Relaxed point defects in Cs2NaSbCl6 (Fm-3m)

Each is one defect in a periodic cell, named by the atoms that it adds and removes. Nearby atoms may have rearranged, and its site needn't be the most stable one. Unless it was free, the lattice is the bulk crystal's, which may come from another functional.

Cs in place of one Cl atom (Cl29Cs11Na5Sb5, charge +1, atomic moments summing to 0.5 μB), loosely relaxed in r2SCAN+rVV10:
50
Lattice="0 10.6771 0 -10.6771 5.3385 -5.3385 -5.3385 5.3385 10.6771" pbc="T T T"
Cl -10.123 15.821 -2.872
Cl -10.545 10.745 -2.691
Cl -5.356 10.684 -2.616
Cs -7.797 8.072 -2.457
Cs -7.883 13.074 -2.179
Cl -10.663 7.894 -0.317
Sb -10.491 15.952 -0.124
Na -5.186 5.295 0.041
Cl -0.709 7.815 -0.032
Na -0.402 0.637 0.066
Cl -2.519 4.714 0.053
Cl -7.949 5.391 0.129
Cl -5.176 8.009 0.08
Na -10.734 10.611 0.083
Sb -5.403 10.619 0.106
Cl -2.842 10.79 0.098
Cl -10.511 13.322 0.141
Cl -8.074 10.489 0.283
Cl -5.501 13.28 0.283
Cs -13.306 18.377 1.921
Cs -13.261 13.466 2.411
Cl -10.673 16.13 2.446
Cs -2.73 7.88 2.71
Cl -5.313 10.535 2.659
Cs -2.861 2.62 2.758
Cl -5.444 5.406 2.806
Cl -11.289 10.506 2.777
Cs -8.063 13.289 2.839
Cs -8.046 8.061 2.853
Cl -2.533 10.495 5.004
Cs -13.835 9.353 5.071
Cl -2.742 5.3 5.172
Cl -5.393 13.355 5.236
Cl -10.893 13.551 5.192
Cl -13.419 16.714 5.232
Cl -7.823 10.665 5.303
Na -10.748 16.215 5.337
Sb -5.369 5.348 5.361
Cl -5.3 7.931 5.398
Na -5.239 10.641 5.352
Sb -10.76 10.933 5.409
Cl -15.031 13.457 5.353
Sb -15.968 16.022 5.357
Cl -8.013 16.066 5.362
Cl -10.644 8.244 5.525
Cs -8.029 8.137 7.81
Cs -8.034 13.398 7.815
Cl -5.262 10.697 8.045
Cl -10.5 10.889 8.024
Cl -5.232 5.317 8.136

Cs in place of one Sb atom (Cl30Cs11Na5Sb4, charge -2), relaxed in r2SCAN+rVV10:
50
Lattice="0 10.6771 0 -10.6771 5.3385 -5.3385 -5.3385 5.3385 10.6771" pbc="T T T"
Sb -10.659 10.681 -5.3
Cl -10.766 10.676 -2.703
Cs -7.905 8.153 -2.577
Cs -7.885 13.213 -2.565
Cl -10.614 16.018 -2.637
Cl -5.386 7.726 -0.069
Cl -8.097 5.299 0.017
Na -5.351 5.338 0.011
Cl -2.584 5.386 -0.021
Cl -10.786 7.964 -0.026
Cl -2.284 10.636 -0.016
Na -10.891 10.672 -0.026
Cl -8.404 10.705 -0.018
Cs -5.346 10.681 0.018
Cl -10.824 13.389 -0.033
Cl -5.265 13.628 -0.014
Sb -10.704 16.01 -0.037
Cl -13.346 16.028 0.099
Cs -7.908 8.148 2.543
Cs -2.794 8.145 2.55
Cs -2.773 2.53 2.552
Cs -7.894 13.215 2.55
Cl -10.646 16.011 2.571
Cl -5.326 5.36 2.749
Cl -10.764 10.683 2.666
Cs -13.348 13.344 2.671
Cs -13.345 18.688 2.666
Cl -5.341 10.675 3.067
Na -10.661 16.019 5.137
Cl -10.66 8.051 5.2
Cl -10.652 13.305 5.217
Cl -13.349 16.001 5.239
Cl -2.773 5.334 5.324
Cl -13.249 10.684 5.336
Sb -10.639 10.675 5.313
Cl -7.98 16.022 5.258
Sb -5.38 5.343 5.36
Na -15.812 10.677 5.359
Cl -8.043 10.671 5.418
Cl -15.92 13.386 5.365
Cl -15.862 18.639 5.376
Cl -5.353 7.969 5.464
Cl -5.365 13.394 5.452
Na -5.362 10.682 5.551
Cl -10.679 16.025 7.627
Cl -10.701 10.656 7.91
Cl -5.242 5.336 7.999
Cs -8.111 7.865 8.113
Cl -5.368 10.684 8.108
Cs -8.13 13.477 8.106

Na in place of one Cl atom (Cl29Cs10Na6Sb5, charge +2), relaxed in r2SCAN+rVV10:
50
Lattice="0 10.6771 0 -10.6771 5.3385 -5.3385 -5.3385 5.3385 10.6771" pbc="T T T"
Sb -10.697 10.563 -5.251
Cl -10.691 7.857 -4.938
Cl -10.447 10.642 -2.65
Cl -5.387 10.62 -2.509
Cs -7.859 13.126 -2.512
Cs -7.944 8.123 -2.143
Cl -10.78 13.493 -0.34
Sb -10.679 16.098 -0.176
Cl -8.093 5.229 0.02
Na -5.345 5.27 0.044
Cl -5.304 13.241 0.081
Cl -2.586 5.278 0.237
Cl -5.385 7.953 0.2
Cl -2.689 10.566 0.201
Na -10.754 10.743 0.166
Sb -5.345 10.655 0.181
Cl -10.62 7.991 0.293
Cl -8.011 10.725 0.289
Cs -13.52 13.551 1.876
Cl -10.746 15.83 2.23
Cs -2.828 7.89 2.628
Cs -13.432 18.702 2.641
Cs -2.829 2.727 2.715
Cs -8.026 7.896 2.73
Cs -8.066 13.307 2.741
Cl -5.557 5.146 2.775
Cl -5.325 10.768 2.751
Cl -11.34 11.054 2.89
Cl -13.345 15.66 4.928
Cl -2.77 5.303 5.115
Cl -10.813 7.944 5.147
Cl -5.49 7.963 5.11
Cl -8.264 10.629 5.078
Na -13.415 12.969 5.081
Cl -2.628 10.903 5.194
Sb -5.415 5.297 5.358
Na -5.512 10.672 5.43
Cl -15.93 18.5 5.365
Sb -10.764 10.546 5.49
Na -10.73 15.941 5.479
Cl -8.052 15.936 5.458
Cl -5.448 13.37 5.577
Cl -10.8 13.21 5.76
Cl -13.506 10.611 6.227
Cl -5.037 5.587 8.041
Cl -10.322 10.382 8.034
Cs -7.977 7.767 8.128
Cl -5.609 10.439 8.105
Cs -8.064 13.257 8.158
Na -5.366 15.842 10.629

Na in place of one Cl atom (Cl29Cs10Na6Sb5, charge +1, atomic moments summing to 0.5 μB), loosely relaxed in r2SCAN+rVV10:
50
Lattice="0 10.6771 0 -10.6771 5.3385 -5.3385 -5.3385 5.3385 10.6771" pbc="T T T"
Cl -10.719 7.851 -4.938
Cl -10.497 10.658 -2.676
Cl -5.425 10.646 -2.531
Cs -7.878 13.141 -2.52
Cs -7.998 8.143 -2.169
Cl -10.757 13.444 -0.451
Sb -10.691 16.098 -0.43
Cl -8.076 5.242 -0.11
Sb -0.048 5.222 0.093
Na -5.382 5.273 0.064
Cl -10.666 8.031 0.13
Cl -2.691 10.534 0.126
Cl -5.291 13.245 0.066
Cl -5.437 7.96 0.194
Na -10.755 10.75 0.16
Sb -5.377 10.658 0.151
Cl -2.657 5.324 0.257
Cl -8.019 10.743 0.277
Cs -13.352 13.676 1.851
Cs -2.866 7.945 2.638
Cs -13.265 18.49 2.603
Cs -2.817 2.741 2.725
Cs -8.165 7.702 2.729
Cl -5.362 10.791 2.703
Cs -8.221 13.392 2.694
Cl -10.706 15.809 2.74
Cl -5.601 5.111 2.822
Cl -11.354 11.026 2.895
Cl -8.264 10.633 5
Cl -2.701 10.851 5.011
Na -13.429 12.959 5.04
Cl -2.749 5.351 5.081
Cl -5.496 7.963 5.124
Cl -13.425 15.665 5.18
Cl -10.806 7.96 5.277
Cl -15.903 18.492 5.314
Sb -5.369 5.314 5.427
Na -5.5 10.69 5.382
Na -10.691 15.908 5.388
Sb -10.75 10.554 5.508
Cl -5.378 13.38 5.676
Cl -7.989 15.918 5.667
Cl -10.824 13.205 5.824
Cl -13.481 10.626 6.235
Cl -10.255 10.385 8.036
Cl -4.893 5.669 8.073
Cl -5.537 10.415 8.067
Cs -7.939 7.774 8.169
Cs -8.063 13.242 8.173
Na -5.345 15.833 10.658

Na in place of one Sb atom (Cl30Cs10Na6Sb4, charge -2), relaxed in r2SCAN+rVV10:
50
Lattice="0 10.6771 0 -10.6771 5.3385 -5.3385 -5.3385 5.3385 10.6771" pbc="T T T"
Cl -10.697 10.677 -2.741
Cl -10.664 16.015 -2.604
Cs -7.865 8.166 -2.52
Cs -7.858 13.199 -2.518
Cl -8.071 5.328 0.024
Na -5.342 5.338 -0.005
Cl -2.61 5.351 -0.033
Cl -10.723 7.973 0.008
Cl -5.351 7.956 -0.006
Na -10.649 10.681 -0.038
Cl -8.05 10.686 -0.006
Na -5.343 10.674 -0.006
Cl -2.633 10.668 -0.007
Na -0.034 10.674 0.029
Cl -10.737 13.386 0.008
Cl -5.333 13.397 -0.004
Sb -10.688 16.016 0.016
Cl -13.337 16.021 0.05
Cs -2.816 2.514 2.508
Cs -7.861 8.161 2.515
Cs -2.827 8.16 2.51
Cs -7.853 13.2 2.517
Cl -5.312 5.345 2.726
Cl -10.726 10.681 2.678
Cl -5.341 10.678 2.703
Cs -13.349 13.345 2.667
Cl -10.68 16.014 2.655
Cs -13.348 18.686 2.664
Sb -5.32 5.34 5.344
Cl -10.696 8.044 5.28
Cl -13.338 10.679 5.313
Sb -10.697 10.676 5.324
Na -5.374 10.68 5.304
Cl -10.695 13.308 5.286
Cl -15.971 13.381 5.326
Cl -13.361 16.013 5.282
Cl -7.942 16.019 5.315
Cl -15.957 18.645 5.328
Cl -2.68 5.337 5.354
Cl -5.321 7.973 5.385
Cl -8.078 10.676 5.357
Cl -5.322 13.386 5.379
Na -10.647 16.014 5.364
Cl -10.707 10.675 7.94
Cl -5.288 5.335 7.991
Cl -5.339 10.682 8.015
Cl -10.681 16.019 7.963
Cs -8.17 13.492 8.15
Cs -8.16 7.855 8.152
Sb -5.332 10.678 10.656

Sb in place of one Cl atom (Cl29Cs10Na5Sb6, charge +2), loosely relaxed in r2SCAN+rVV10:
50
Lattice="0 10.6771 0 -10.6771 5.3385 -5.3385 -5.3385 5.3385 10.6771" pbc="T T T"
Sb -10.663 10.899 -5.314
Cl -9.417 5.634 -3.228
Cl -10.65 10.859 -2.687
Cs -7.953 8.53 -2.395
Cs -7.742 13.135 -2.417
Na -0.441 0.37 -0.088
Sb -10.516 15.93 -0.108
Na -5.281 5.268 0.045
Cl -2.588 5.536 0.019
Cl -10.564 7.908 -0.005
Cl -10.648 13.359 0.034
Cl -0.102 3.115 0.125
Cl -5.535 7.98 0.1
Sb -5.344 10.587 0.11
Cl -5.047 13.24 0.075
Cl -7.999 5.169 0.213
Cl -2.777 10.185 0.24
Na -10.775 10.628 0.154
Cl -8.052 10.755 0.28
Cs -13.341 18.325 2.199
Cl -10.729 15.955 2.338
Cs -13.52 13.521 2.371
Cl -5.323 10.625 2.65
Cl -5.377 5.264 2.728
Cs -2.741 2.788 2.759
Cs -2.871 7.814 2.814
Cs -7.985 7.966 2.754
Cs -7.898 13.25 2.76
Cl -11.744 10.547 2.921
Cl -2.535 10.593 5.07
Cl -14.655 19.346 5.118
Sb -13.473 10.862 5.198
Cl -8.088 15.845 5.184
Sb -5.43 5.279 5.323
Cl -2.797 5.295 5.269
Cl -5.431 7.926 5.287
Cl -5.326 13.329 5.31
Cl -13.433 15.933 5.258
Cl -10.721 7.863 5.356
Na -5.243 10.622 5.361
Cl -7.86 10.683 5.37
Cl -11.339 13.071 5.409
Na -10.749 15.766 5.379
Sb -10.648 10.412 5.476
Cs -8.024 8.005 7.886
Cs -8.091 13.297 7.869
Cl -5.528 5.418 7.986
Cl -10.605 10.499 8.007
Cl -5.391 10.676 8.114
Cl -10.53 15.961 8.052

Sb in place of one Cl atom (Cl29Cs10Na5Sb6, charge -2), relaxed in r2SCAN+rVV10:
50
Lattice="0 10.6771 0 -10.6771 5.3385 -5.3385 -5.3385 5.3385 10.6771" pbc="T T T"
Cs -7.84 8.048 -2.685
Cl -10.704 10.694 -2.681
Cs -7.836 13.31 -2.686
Cl -5.279 10.674 -2.596
Cl -11.046 16 -2.648
Cl -5.089 5.329 -2.501
Cl -8.042 5.328 -0.196
Cl -10.649 7.966 -0.139
Cl -8.033 10.685 -0.104
Cl -10.673 13.384 -0.106
Sb -10.657 16.014 -0.071
Cl -0.263 2.723 0.005
Na -5.374 5.334 0.044
Sb -0.054 5.338 0.007
Cl -0.263 7.951 -0.022
Na -10.692 10.671 -0.035
Sb -5.404 10.674 0.02
Cl -2.844 10.671 -0.002
Na -0.326 10.676 -0.044
Cl -2.655 5.336 0.104
Cl -5.394 8.043 0.105
Cl -13.338 10.662 0.053
Cl -5.385 13.304 0.117
Cl -13.288 16.031 0.132
Cl -10.466 10.659 2.515
Cl -10.531 16.028 2.573
Cs -2.707 2.704 2.688
Cl -5.295 5.343 2.686
Cs -2.705 7.966 2.685
Cl -5.236 10.669 2.652
Cs -13.13 13.364 2.683
Cs -13.13 18.674 2.685
Cs -8.043 8.185 2.843
Cs -8.051 13.16 2.838
Cl -7.903 16.021 5.193
Cl -7.741 10.67 5.342
Cl -10.46 13.491 5.339
Na -10.675 16.018 5.317
Sb -5.335 5.339 5.357
Cl -10.46 7.869 5.359
Cl -5.19 7.967 5.361
Sb -13.531 10.675 5.383
Sb -10.983 10.676 5.355
Na -5.229 10.679 5.363
Cl -5.215 13.387 5.352
Cl -13.384 16.016 5.38
Cs -8.043 8.178 7.838
Cs -8.05 13.168 7.83
Cl -5.619 5.336 7.933
Cl -5.263 10.669 8.07

Sb in place of one Cl atom (Cl29Cs10Na5Sb6, charge +3, atomic moments summing to 0.6 μB), loosely relaxed in r2SCAN+rVV10:
50
Lattice="0 10.6771 0 -10.6771 5.3385 -5.3385 -5.3385 5.3385 10.6771" pbc="T T T"
Cl -9.407 5.635 -3.337
Cl -10.615 10.917 -2.735
Cl -5.246 10.653 -2.592
Cs -7.99 8.544 -2.445
Cs -7.725 13.153 -2.335
Sb -10.553 15.938 -0.179
Cl -10.606 7.915 -0.102
Na -0.589 0.444 0.043
Sb -0.006 5.568 0.006
Cl -10.663 13.368 0.015
Cl -0.093 3.124 0.14
Cl -8.01 5.21 0.086
Na -5.286 5.27 0.11
Cl -2.589 5.52 0.103
Cl -5.599 7.967 0.065
Na -10.772 10.637 0.128
Sb -5.391 10.559 0.134
Cl -5.07 13.24 0.123
Cl -2.814 10.04 0.196
Cl -8.057 10.753 0.273
Cs -13.366 18.334 2.104
Cs -13.453 13.571 2.324
Cl -10.702 15.986 2.262
Cs -8.044 7.914 2.656
Cl -5.387 10.585 2.68
Cs -7.951 13.366 2.65
Cs -2.773 2.79 2.775
Cs -2.904 7.828 2.842
Cl -5.458 5.297 2.864
Cl -11.575 10.499 2.943
Cl -2.563 10.598 5.024
Sb -13.513 10.812 5.117
Cl -8.155 10.766 5.102
Cl -14.423 19.259 5.119
Cl -13.427 15.884 5.158
Cl -2.809 5.3 5.278
Cl -5.542 7.927 5.323
Cl -5.432 13.327 5.326
Cl -8.076 15.825 5.32
Sb -5.442 5.287 5.396
Cl -10.462 7.902 5.386
Na -5.335 10.625 5.361
Na -10.75 15.797 5.401
Sb -10.593 10.414 5.541
Cl -11.133 13.051 5.465
Cs -8.139 13.301 7.942
Cs -7.963 7.851 8.025
Cl -10.396 10.443 8.029
Cl -5.517 10.627 8.064
Cl -5.142 5.519 8.212

Sb in place of one Cl atom (Cl29Cs10Na5Sb6, charge +1, atomic moments summing to 0.5 μB), loosely relaxed in r2SCAN+rVV10:
50
Lattice="0 10.6771 0 -10.6771 5.3385 -5.3385 -5.3385 5.3385 10.6771" pbc="T T T"
Cl -9.326 5.381 -3.305
Cl -5.356 5.32 -2.65
Cs -7.919 8.407 -2.561
Cl -10.662 10.753 -2.626
Cs -7.788 13.053 -2.516
Cl -13.196 16.086 -0.185
Na -0.439 10.746 -0.074
Sb -10.508 15.972 -0.094
Cl -0.293 2.718 0.048
Na -5.301 5.3 0.032
Sb -0.031 5.409 0.028
Cl -2.616 5.642 0.003
Cl -5.022 13.264 0.012
Cl -10.469 7.932 0.056
Cl -5.675 8.008 0.103
Cl -2.867 10.114 0.149
Sb -5.378 10.604 0.082
Na -10.747 10.652 0.142
Cl -10.744 13.4 0.064
Cl -8.004 5.073 0.267
Cl -8.084 10.816 0.253
Cl -10.732 16.001 2.347
Cs -13.511 13.59 2.446
Cs -13.437 18.48 2.503
Cl -5.26 10.664 2.631
Cs -2.701 2.8 2.711
Cl -5.327 5.303 2.701
Cs -2.734 7.854 2.795
Cs -8.003 8.066 2.805
Cs -7.951 13.238 2.842
Cl -11.522 10.717 2.885
Sb -13.439 10.776 5.135
Cl -13.369 15.903 5.246
Cl -8.032 16.01 5.182
Sb -5.383 5.321 5.31
Cl -2.75 5.275 5.319
Cl -10.805 7.975 5.311
Cl -5.296 7.965 5.303
Cl -7.765 10.642 5.339
Na -5.192 10.671 5.347
Cl -10.684 13.274 5.334
Cl -5.312 13.373 5.327
Cl -15.802 18.672 5.338
Na -10.69 15.967 5.366
Sb -10.614 10.63 5.478
Cl -5.522 5.344 7.946
Cs -8.012 8.051 7.878
Cs -8.004 13.292 7.867
Cl -10.538 15.958 8.046
Cl -5.374 10.7 8.084

Sb in place of one Cl atom (Cl29Cs10Na5Sb6, charge -1, atomic moments summing to 0.4 μB), loosely relaxed in r2SCAN+rVV10:
50
Lattice="0 10.6771 0 -10.6771 5.3385 -5.3385 -5.3385 5.3385 10.6771" pbc="T T T"
Cl -10.699 10.69 -2.678
Cs -7.956 8.102 -2.587
Cl -5.306 10.677 -2.646
Cs -7.954 13.257 -2.59
Cl -10.997 16.001 -2.625
Cl -8.023 5.329 -0.188
Cl -10.663 7.976 -0.071
Cl -0.076 2.705 0.007
Na -5.346 5.329 0.006
Cl -2.628 5.345 0.036
Sb -0.009 5.34 0.005
Cl -0.064 7.97 -0.009
Na -10.707 10.683 -0.008
Cl -8.033 10.688 -0.026
Sb -5.402 10.672 0.002
Cl -2.838 10.658 -0.04
Na -0.312 10.678 -0.039
Cl -10.68 13.385 -0.044
Sb -10.642 16.019 -0.039
Cl -5.385 8.036 0.056
Cl -13.38 10.665 0.086
Cl -5.363 13.304 0.06
Cl -13.251 16.031 0.128
Cl -10.524 10.668 2.592
Cl -5.235 10.671 2.622
Cs -13.245 13.381 2.618
Cl -10.534 16.028 2.612
Cs -13.244 18.656 2.617
Cs -2.697 2.707 2.669
Cl -5.316 5.338 2.681
Cs -2.698 7.964 2.666
Cs -8.004 8.117 2.783
Cs -8.012 13.229 2.784
Cl -7.973 16.022 5.239
Sb -5.344 5.337 5.339
Cl -10.737 7.986 5.35
Cl -5.216 7.961 5.344
Cl -7.675 10.663 5.342
Na -5.166 10.675 5.348
Cl -10.732 13.365 5.336
Cl -5.239 13.389 5.339
Na -10.678 16.012 5.318
Sb -13.465 10.682 5.406
Sb -10.753 10.672 5.355
Cl -13.378 16.012 5.375
Cl -5.558 5.335 7.929
Cs -8.009 8.11 7.875
Cs -8.013 13.237 7.872
Cl -10.43 10.663 8.085
Cl -5.258 10.673 8.081

Sb in place of one Cs atom (Cl30Cs9Na5Sb6, charge +4), loosely relaxed in r2SCAN+rVV10:
50
Lattice="0 10.6771 0 -10.6771 5.3385 -5.3385 -5.3385 5.3385 10.6771" pbc="T T T"
Cl -10.85 13.323 -4.86
Sb -9.223 7.809 -3.138
Cl -11.075 6.246 -2.906
Cs -7.85 13.237 -2.739
Cl -10.696 9.943 -2.643
Cl -5.049 10.788 -2.391
Cl -9.583 7.788 -0.35
Cl -7.681 10.68 -0.243
Na -5.453 5.472 -0.059
Cl -5.248 8.323 -0.065
Cl -10.821 13.285 -0.139
Sb -5.314 10.709 -0.017
Cl -5.345 13.104 0.037
Cl -8.025 15.37 -0.003
Sb -10.544 15.8 -0.033
Cl -13.215 16.16 -0.033
Cl -2.692 5.33 0.103
Na -10.69 10.414 0.071
Cl -2.927 10.75 0.243
Cl -5.542 10.631 2.383
Cl -10.607 16.028 2.397
Cs -13.254 13.288 2.51
Cs -13.35 18.7 2.586
Cl -5.565 5.432 2.67
Cl -10.73 10.584 2.721
Cs -3.138 2.866 2.759
Cs -2.888 7.889 2.823
Cs -8.142 13.327 2.8
Cs -8.091 7.959 2.867
Cl -8.165 10.675 5.25
Cl -15.621 13.368 5.173
Cl -2.752 5.251 5.306
Sb -5.439 5.351 5.336
Cl -10.675 13.312 5.337
Cl -5.525 13.394 5.283
Na -10.788 16.001 5.305
Cl -13.475 16.221 5.285
Cl -10.688 8.045 5.419
Cl -5.36 8.027 5.382
Sb -10.649 10.704 5.427
Na -5.25 10.707 5.417
Cl -8.052 16.081 5.467
Cl -13.504 10.985 6.32
Cs -7.893 8.111 7.928
Cs -8.048 13.384 7.887
Cl -5.34 5.279 7.965
Cl -10.343 10.648 7.973
Cl -5.46 10.989 8.146
Sb -5.422 10.864 10.631
Na -5.283 15.923 10.558

Sb in place of one Na atom (Cl30Cs10Na4Sb6, charge +4), loosely relaxed in r2SCAN+rVV10:
50
Lattice="0 10.6771 0 -10.6771 5.3385 -5.3385 -5.3385 5.3385 10.6771" pbc="T T T"
Cl -10.636 16.011 -2.819
Cl -10.597 10.668 -2.741
Cs -7.97 8.055 -2.604
Cl -5.349 10.689 -2.552
Cs -7.974 13.29 -2.604
Na -5.295 5.337 -0.015
Cl -2.598 5.338 0.049
Cl -10.574 7.945 0.03
Cl -5.33 8.133 -0.038
Na -10.752 10.658 -0.007
Cl -7.773 10.679 0.033
Sb -5.347 10.678 0.011
Cl -2.56 10.68 0.042
Cl -5.335 13.222 -0.039
Cl -10.581 13.381 0.041
Cl -13.225 16.011 -0.01
Cl -7.992 5.328 0.094
Sb -10.595 16.003 0.068
Cl -5.372 10.669 2.538
Cs -13.337 13.407 2.529
Cl -10.657 16.007 2.522
Cs -13.337 18.616 2.526
Cs -8.008 7.98 2.661
Cs -8.006 13.368 2.668
Cs -2.681 2.735 2.805
Cl -5.358 5.343 2.812
Cs -2.677 7.94 2.802
Cl -10.632 10.679 2.793
Cl -8.025 16.021 5.237
Sb -5.421 5.345 5.268
Cl -2.79 5.34 5.341
Cl -5.435 7.964 5.288
Sb -16.008 10.674 5.331
Cl -13.441 10.677 5.291
Sb -10.671 10.67 5.319
Cl -8.244 10.669 5.307
Na -5.26 10.685 5.334
Cl -5.441 13.401 5.301
Cl -13.419 16.005 5.283
Na -10.723 16.01 5.349
Cl -10.683 8.128 5.37
Cl -10.683 13.212 5.368
Cs -8.042 8.057 7.935
Cl -10.674 10.659 7.879
Cs -8.044 13.294 7.935
Cl -5.381 5.344 8.149
Cl -5.416 10.673 8.07
Cl -5.338 7.959 10.676
Sb -5.339 10.671 10.673
Cl -5.337 13.413 10.674

Sb in place of one Na atom (Cl30Cs10Na4Sb6, charge +2), loosely relaxed in r2SCAN+rVV10:
50
Lattice="0 10.6771 0 -10.6771 5.3385 -5.3385 -5.3385 5.3385 10.6771" pbc="T T T"
Cl -10.676 8.005 -5.336
Cl -10.626 10.681 -2.736
Cl -10.63 15.998 -2.746
Cs -7.921 8.03 -2.617
Cl -5.369 10.675 -2.614
Cs -7.917 13.318 -2.618
Cl -8.033 5.33 0.047
Na -5.327 5.338 -0.025
Cl -2.606 5.337 0.039
Cl -10.636 7.966 0.013
Cl -5.366 8.047 0.04
Na -10.698 10.675 -0.013
Cl -7.923 10.678 0.012
Sb -5.426 10.676 0.034
Cl -2.607 10.663 0.041
Cl -5.353 13.304 0.041
Cl -10.642 13.385 0.027
Cl -13.291 16.015 0.026
Sb -10.644 16.013 0.083
Cl -5.376 10.674 2.64
Cs -13.296 13.367 2.577
Cl -10.658 16.016 2.582
Cs -13.294 18.663 2.573
Cl -5.359 5.34 2.75
Cs -8.006 8.005 2.666
Cl -10.632 10.674 2.694
Cs -8.005 13.345 2.668
Cs -2.721 2.69 2.752
Cs -2.723 7.984 2.754
Sb -5.369 5.336 5.25
Cl -2.721 5.337 5.302
Cl -10.656 8.046 5.29
Cl -5.375 7.965 5.312
Cl -13.413 10.673 5.282
Sb -10.587 10.674 5.301
Cl -8.092 10.676 5.326
Na -5.315 10.674 5.346
Cl -10.655 13.302 5.293
Cl -5.376 13.383 5.309
Cl -13.409 16.008 5.292
Cl -7.983 16.016 5.286
Na -10.687 16.012 5.364
Cl -10.654 10.673 7.949
Cs -8.095 8.026 7.952
Cs -8.096 13.32 7.952
Cl -5.38 5.335 8.066
Cl -5.386 10.664 8.067
Sb -5.338 10.673 10.672
Cl -5.337 13.362 10.665
Sb -5.34 16.011 10.667

Sb in place of one Na atom (Cl30Cs10Na4Sb6, charge +1, atomic moments summing to 0.5 μB), loosely relaxed in r2SCAN+rVV10:
50
Lattice="0 10.6771 0 -10.6771 5.3385 -5.3385 -5.3385 5.3385 10.6771" pbc="T T T"
Sb -10.666 16.007 -5.326
Cs -7.961 8.056 -2.658
Cl -10.604 10.703 -2.676
Cs -7.954 13.302 -2.656
Cl -5.343 10.674 -2.612
Cl -10.62 16.011 -2.631
Cl -8.034 5.325 0.045
Na -5.33 5.332 -0.024
Cl -10.636 7.975 0.044
Cl -5.403 8.041 0.036
Na -10.701 10.679 0.002
Cl -7.932 10.68 0.012
Sb -5.416 10.669 0.039
Cl -5.374 13.299 0.04
Cl -13.296 16.022 0.009
Cl -2.647 5.336 0.067
Cl -2.619 10.655 0.116
Cl -10.653 13.385 0.051
Sb -10.651 16.017 0.093
Cl -5.396 10.668 2.643
Cs -13.329 13.406 2.623
Cs -13.329 18.626 2.621
Cs -2.668 2.719 2.713
Cl -5.347 5.333 2.731
Cs -2.669 7.948 2.715
Cs -8.014 7.985 2.68
Cl -10.601 10.68 2.701
Cs -8.011 13.363 2.677
Cl -10.674 16.019 2.654
Cl -13.327 10.697 5.246
Sb -5.347 5.333 5.262
Cl -2.713 5.329 5.316
Cl -10.641 8.048 5.309
Cl -5.348 7.961 5.287
Sb -10.583 10.678 5.309
Cl -8.041 10.667 5.338
Na -5.307 10.672 5.345
Cl -10.618 13.307 5.31
Cl -5.358 13.38 5.285
Cl -13.358 16.022 5.278
Cl -7.962 16.019 5.312
Na -10.67 16.015 5.377
Cl -5.347 5.337 8.033
Cs -8.067 8.053 7.972
Cl -10.677 10.676 7.959
Cl -5.388 10.654 8.031
Cs -8.067 13.287 7.968
Cl -5.495 7.955 10.495
Cl -5.489 13.384 10.462
Sb -5.341 10.67 10.67
